Relaxed crystal structures

PtSn2O6 (Pnnm), relaxed in r2SCAN:
{"group": "Pnnm", "cell": {"a": 4.946, "b": 15.149, "c": 3.176}, "sites": [["Pt", "2a", 0, 0, 0], ["Sn", "4g", 0.8684, 0.1743, 0.5], ["O", "4g", 0.1467, 0.0689, 0.5], ["O", "4g", 0.7258, 0.0992, 0], ["O", "4g", 0.0492, 0.2411, 0]]}

PbPt2O6 (Pmn21), relaxed in r2SCAN:
{"group": "Pmn2_1", "cell": {"a": 3.201, "b": 4.818, "c": 15.022}, "sites": [["Pt", "2a", 0, 0.2502, 0], ["Pt", "2a", 0, 0.5558, 0.3337], ["Pb", "2a", 0, 0.9403, 0.6796], ["O", "2a", 0, 0.615, 0.5696], ["O", "2a", 0, 0.9365, 0.0863], ["O", "2a", 0, 0.2097, 0.2619], ["O", "2a", 0, 0.8714, 0.4231], ["O", "2a", 0, 0.5607, 0.9092], ["O", "2a", 0, 0.3314, 0.7586]]}

PbPt2O6 (Pmn21), no spin, relaxed in r2SCAN:
{"group": "Pmn2_1", "cell": {"a": 3.197, "b": 4.561, "c": 16.003}, "sites": [["Pt", "2a", 0, 0.2496, 0], ["Pt", "2a", 0, 0.7367, 0.334], ["Pb", "2a", 0, 0.7634, 0.6783], ["O", "2a", 0, 0.5439, 0.5499], ["O", "2a", 0, 0.0222, 0.1054], ["O", "2a", 0, 0.5048, 0.2278], ["O", "2a", 0, 0.9533, 0.4437], ["O", "2a", 0, 0.466, 0.8885], ["O", "2a", 0, 0.0409, 0.7897]]}

PbPt2O6 (C2/c), relaxed in r2SCAN:
{"group": "C2/c", "cell": {"a": 5.771, "b": 18.638, "c": 5.127, "beta": 117.64}, "sites": [["Pt", "4e", 0, 0.7089, 0.25], ["Pt", "4e", 0, 0.542, 0.25], ["Pb", "4e", 0, 0.882, 0.25], ["O", "8f", 0.2259, 0.6246, 0.2593], ["O", "8f", 0.7617, 0.7127, 0.8061], ["O", "8f", 0.2069, 0.5372, 0.6857]]}

LiIr2O6 (C2/c), relaxed in r2SCAN:
{"group": "C2/c", "cell": {"a": 5.756, "b": 18.022, "c": 5.222, "beta": 120.48}, "sites": [["Ir", "4e", 0, 0.7146, 0.25], ["Ir", "4e", 0, 0.5442, 0.25], ["Li", "4e", 0, 0.8964, 0.25], ["O", "8f", 0.2205, 0.626, 0.2854], ["O", "8f", 0.7788, 0.7222, 0.809], ["O", "8f", 0.2054, 0.531, 0.671]]}

Pb2PtO6 (Pnnm), no spin, relaxed in r2SCAN:
{"group": "Pnnm", "cell": {"a": 5.147, "b": 16.266, "c": 3.27}, "sites": [["Pt", "2a", 0, 0, 0], ["Pb", "4g", 1.0125, 0.1736, 0.5], ["O", "4g", 0.189, 0.0465, 0.5], ["O", "4g", 0.8161, 0.1076, 0], ["O", "4g", 0.2312, 0.2273, 0]]}

Pb2PtO6 (Pnnm), relaxed in r2SCAN:
{"group": "Pnnm", "cell": {"a": 5.144, "b": 16.266, "c": 3.27}, "sites": [["Pt", "2a", 0, 0, 0], ["Pb", "4g", 0.0128, 0.1736, 0.5], ["O", "4g", 0.1892, 0.0464, 0.5], ["O", "4g", 0.8162, 0.1077, 0], ["O", "4g", 0.2317, 0.2272, 0]]}

Pb2PtO6 (Pmn21), relaxed in r2SCAN:
{"group": "Pmn2_1", "cell": {"a": 3.281, "b": 4.622, "c": 16.42}, "sites": [["Pb", "2a", 0, 0.2466, 0], ["Pt", "2a", 0, 0.7268, 0.3292], ["Pb", "2a", 0, 0.7681, 0.6806], ["O", "2a", 0, 0.5303, 0.5596], ["O", "2a", 0, 0.0135, 0.1184], ["O", "2a", 0, 0.4763, 0.2297], ["O", "2a", 0, 0.9654, 0.4298], ["O", "2a", 0, 0.4734, 0.8777], ["O", "2a", 0, 0.0693, 0.7829]]}

PbPt2O6 (Pnnm), no spin, relaxed in r2SCAN:
{"group": "Pnnm", "cell": {"a": 4.342, "b": 15.944, "c": 3.2}, "sites": [["Pb", "2a", 0, 0, 0], ["Pt", "4g", 0.9878, 0.177, 0.5], ["O", "4g", 0.2364, 0.0713, 0.5], ["O", "4g", 0.7683, 0.1263, 0], ["O", "4g", 0.228, 0.2191, 0]]}

PtHf2O6 (Pnnm), relaxed in r2SCAN:
{"group": "Pnnm", "cell": {"a": 5.176, "b": 15.459, "c": 3.206}, "sites": [["Pt", "2a", 0, 0, 0], ["Hf", "4g", 0.9986, 0.1775, 0.5], ["O", "4g", 0.1805, 0.0553, 0.5], ["O", "4g", 0.8189, 0.1169, 0], ["O", "4g", 0.2094, 0.2311, 0]]}

PtSn2O6 (Pnnm), no spin, relaxed in r2SCAN:
{"group": "Pnnm", "cell": {"a": 4.945, "b": 15.151, "c": 3.176}, "sites": [["Pt", "2a", 0, 0, 0], ["Sn", "4g", 0.8688, 0.1743, 0.5], ["O", "4g", 0.1468, 0.0689, 0.5], ["O", "4g", 0.726, 0.0993, 0], ["O", "4g", 0.0497, 0.2411, 0]]}

Pb2PtO6 (Pnnm), no spin, relaxed in r2SCAN:
{"group": "Pnnm", "cell": {"a": 5.067, "b": 15.501, "c": 3.278}, "sites": [["Pt", "2a", 0, 0, 0], ["Pb", "4g", 0.8147, 0.1719, 0.5], ["O", "4g", 0.1279, 0.0674, 0.5], ["O", "4g", 0.7041, 0.0846, 0], ["O", "4g", -0.0414, 0.252, 0]]}

Re2AsO6 (C2/c), relaxed in r2SCAN:
{"group": "C2/c", "cell": {"a": 15.813, "b": 4.971, "c": 5.418, "beta": 92.25}, "sites": [["Re", "8f", 0.1807, 0.2309, 0.3871], ["As", "4e", 0, 0.6504, 0.25], ["O", "8f", 0.0658, 0.4116, 0.4234], ["O", "8f", 0.1401, 0.0322, 0.1068], ["O", "8f", 0.2141, 0.474, 0.6725]]}

CaRe2O6 (P21/c), relaxed in r2SCAN:
{"group": "P2_1/c", "cell": {"a": 8.24, "b": 4.919, "c": 5.558, "beta": 109.24}, "sites": [["Re", "4e", 0.1469, 0.0117, 0.1749], ["Ca", "2b", 0.5, 0, 0], ["O", "4e", 0.3552, 0.8395, 0.2571], ["O", "4e", 0.2311, 0.2348, 0.4819], ["O", "4e", 0.0649, 0.7553, 0.8674]]}
